Relaxed surfaces of Zr2Te3 (R-3)

Miller indices refer to the conventional cell with roughly a = 7.0 Å, c = 20.3 Å. A slab's termination, or an adsorbate's site, needn't be the most stable one. Unless it was free, the lattice is the bulk crystal's, which may come from another functional.

A (10-11) slab (36 Te and 24 Zr atoms), relaxed in r2SCAN+rVV10:
60
Lattice="7.829 0 0 -1.598 12.5021 0 0 0 32.3786" pbc="T T F"
Te -0.43 11.396 7.53
Te 4.688 7.054 7.937
Zr -0.792 8.595 8.225
Te 0.71 6.234 8.729
Te 3.554 12.205 8.845
Te 3.586 3.471 9.631
Zr 5.994 5.046 9.667
Zr 1.157 10.846 9.862
Zr 6.145 12.447 10.137
Zr 3.161 6.214 10.298
Te 6.272 9.651 10.596
Te -0.29 2.813 10.722
Te 2.936 8.996 11.001
Zr 4.974 1.388 11.167
Zr 0.338 7.667 11.36
Te 2.321 0.207 11.932
Te 5.52 6.398 12.07
Te 1.81 5.556 12.819
Te 4.824 11.983 12.811
Zr 7.075 4.282 13.248
Zr 2.294 10.61 13.26
Te 4.48 2.972 13.676
Te -0.2 9.28 13.807
Te 0.678 2.167 14.63
Te 3.761 8.502 14.666
Zr 1.187 7.157 15.226
Zr 5.892 0.967 15.313
Te 6.504 5.739 15.712
Te 1.789 12.019 15.755
Zr 3.115 2.349 16.189
Zr 6.231 8.6 16.189
Te 2.843 5.182 16.624
Te 5.958 11.461 16.667
Zr 0.339 3.731 17.065
Zr 3.446 10.043 17.152
Te 5.553 2.531 17.748
Te 0.871 8.698 17.713
Te 4.833 7.92 18.572
Te 1.751 1.726 18.702
Zr 6.984 0.416 19.131
Zr 2.339 6.59 19.119
Te -0.191 5.218 19.568
Te 2.823 11.644 19.559
Te -0.887 10.803 20.308
Te 3.91 4.491 20.446
Zr 4.295 9.533 21.018
Zr 1.257 3.311 21.212
Te 1.697 8.204 21.378
Te 6.521 1.886 21.656
Te 6.19 7.549 21.783
Zr 1.472 10.987 22.081
Zr 6.317 4.753 22.242
Zr 3.476 6.355 22.517
Te 2.645 1.227 22.748
Zr -1.361 12.154 22.712
Te 1.079 4.995 23.533
Te 3.923 10.966 23.65
Zr 5.425 8.606 24.154
Te -0.056 10.146 24.442
Te 5.063 5.805 24.849

A (02-21) slab (48 Te and 32 Zr atoms), relaxed in r2SCAN+rVV10:
80
Lattice="13.9688 0 0 -3.4922 13.5718 0 0 0 26.9631" pbc="T T F"
Te 2.181 2.126 7.328
Te 8.983 2.185 7.422
Te 4.622 5.007 7.986
Te 11.705 5.124 8.119
Zr -0.141 3.276 8.527
Te 2.266 8.362 8.536
Zr 6.829 3.353 8.551
Te 9.212 8.298 8.618
Te -2.128 11.255 8.735
Te 4.883 11.392 8.933
Zr 1.059 0.475 9.259
Te 12.341 1.057 9.527
Zr 6.999 9.815 9.528
Zr 0.13 9.811 9.561
Te 5.613 1.263 9.837
Zr 10.43 3.118 9.821
Zr 3.275 3.091 9.964
Zr 3.502 6.382 10.24
Te 1.041 4.966 10.407
Zr 10.454 6.373 10.367
Te 8.02 4.834 10.518
Te -1.062 7.743 10.889
Zr 3.618 9.613 10.873
Zr 10.578 9.555 10.931
Te 5.929 7.738 10.956
Te 8.369 11.457 11.244
Te 1.42 11.557 11.255
Te 9.163 1.046 11.605
Zr -0.113 2.636 11.593
Te 2.276 0.889 11.699
Zr 6.802 2.692 12.134
Te 11.555 4.354 12.224
Te 4.526 4.458 12.265
Te 2.411 7.629 12.701
Te 9.443 7.71 12.857
Zr 0.107 9.464 12.914
Zr 7.045 9.445 13.037
Te 4.614 11.145 13.166
Te -2.361 11.03 13.262
Zr 6.955 12.768 13.393
Zr 0.03 12.579 13.57
Te 12.837 0.744 13.701
Te 5.863 0.63 13.797
Zr 3.431 2.33 13.926
Zr 10.37 2.311 14.049
Te 1.034 4.065 14.106
Te 8.066 4.146 14.262
Te 5.951 7.317 14.698
Te -1.079 7.42 14.739
Zr 3.675 9.083 14.83
Te 8.201 10.886 15.264
Zr 10.59 9.139 15.37
Te 1.314 10.728 15.358
Te 9.056 0.218 15.708
Te 2.107 0.318 15.719
Zr -0.101 2.22 16.032
Te 4.548 4.037 16.008
Zr 6.858 2.161 16.09
Te 11.538 4.031 16.075
Te 2.456 6.94 16.445
Zr 0.022 5.402 16.596
Te 9.436 6.809 16.556
Zr 6.975 5.393 16.723
Zr 7.201 8.684 16.999
Zr 0.046 8.656 17.142
Te 4.863 10.512 17.126
Zr 3.478 1.96 17.435
Zr 10.346 1.963 17.402
Te -1.864 10.718 17.436
Zr 9.418 11.3 17.704
Te 5.593 0.383 18.03
Te 12.605 0.52 18.228
Te 1.265 3.476 18.345
Te 8.211 3.413 18.427
Zr 3.648 8.421 18.412
Zr 10.618 8.499 18.436
Te -1.228 6.65 18.844
Te 5.855 6.767 18.977
Te 1.493 9.59 19.541
Te 8.296 9.649 19.635

A (3-2-18) slab (42 Te and 28 Zr atoms), relaxed in r2SCAN+rVV10:
70
Lattice="10.4916 0 0 1.1925 15.9687 0 0 0 26.5569" pbc="T T F"
Te 8.432 7.594 7.371
Te 10.345 12.804 7.368
Zr 9.059 10.23 7.853
Te 7.587 0.408 8.143
Te 6.466 11.135 8.175
Te 5.037 14.768 8.235
Zr 2.378 13.53 8.454
Zr 7.755 13.753 8.465
Te 6.033 4.008 8.695
Zr 5.024 1.375 9.047
Te 2.296 2.334 9.184
Te 4.479 7.62 9.174
Zr 3.488 4.931 9.682
Te 0.78 6.022 9.711
Zr 7.134 8.715 9.655
Te 2.995 11.213 9.84
Zr 1.993 8.539 10.219
Zr 10.789 12.492 10.36
Te 1.404 15.234 10.411
Te 9.784 9.712 10.518
Te 9.006 2.778 10.851
Zr 7.944 0.017 11.096
Te 8.063 13.221 11.126
Zr 1.195 3.72 11.464
Te 7.719 6.468 11.471
Zr 6.46 3.924 11.664
Te 5.265 1.188 11.766
Te 6.088 10.144 12.069
Zr 5.047 7.402 12.168
Te 3.773 4.73 12.452
Te 4.412 13.767 12.561
Zr 3.384 11.007 12.845
Te 2.276 8.265 12.922
Te 1.712 1.486 13.272
Te 11.164 12.122 13.285
Zr 1.789 14.788 13.278
Zr 7.035 14.788 13.278
Te 10.6 5.343 13.635
Zr 9.493 2.601 13.712
Te 9.657 15.81 13.995
Te 9.104 8.879 14.105
Zr 7.83 6.206 14.388
Te 6.788 3.464 14.488
Te 7.612 12.42 14.791
Zr 6.417 9.684 14.893
Te 5.158 7.14 15.086
Zr 1.19 9.888 15.092
Te 4.814 0.387 15.431
Zr 4.932 13.592 15.461
Te 3.87 10.83 15.705
Te 3.092 3.897 16.039
Te 2.174 14.343 16.146
Zr 2.088 1.116 16.197
Zr 0.392 5.069 16.338
Te 9.882 2.395 16.717
Te 1.605 7.586 16.846
Zr 5.743 4.893 16.901
Zr 9.388 8.677 16.875
Te 8.397 5.988 17.383
Te 10.58 11.274 17.373
Zr 7.853 12.234 17.51
Te 6.844 9.6 17.861
Zr 0.007 0.079 18.103
Zr 6.314 15.824 18.092
Te 9.032 14.809 18.322
Te 6.41 2.473 18.382
Te 5.29 13.2 18.414
Zr 3.818 3.378 18.704
Te 2.532 0.804 19.189
Te 4.444 6.014 19.186

A (11-20) slab (18 Te and 12 Zr atoms), relaxed in r2SCAN+rVV10:
30
Lattice="7.829 0 0 1.598 10.3692 0 0 0 26.8378" pbc="T T F"
Te 3.198 4.308 7.564
Te 7.174 4.414 8.647
Te 5.158 7.961 8.705
Zr 4.681 5.259 9.745
Zr 1.802 3.858 9.932
Zr 7.45 6.853 10.162
Zr 5.71 10.104 10.42
Te 8.36 9.506 10.896
Te 4.212 2.535 11.011
Te 2.327 6.297 11.193
Te 8.127 2.596 12.127
Te 6.003 5.956 12.378
Te 4.009 9.302 12.389
Zr 6.675 8.69 13.286
Zr 0 0 13.419
Zr 0.799 5.185 13.419
Zr 2.752 1.68 13.551
Te 5.418 1.068 14.449
Te 3.424 4.413 14.46
Te 1.3 7.773 14.711
Te 7.1 4.073 15.645
Te 5.215 7.834 15.827
Te 1.067 0.863 15.941
Zr 3.717 0.265 16.418
Zr 1.977 3.517 16.676
Zr 7.625 6.511 16.906
Zr 4.746 5.11 17.092
Te 4.269 2.408 18.132
Te 2.253 5.956 18.19
Te 6.229 6.061 19.274
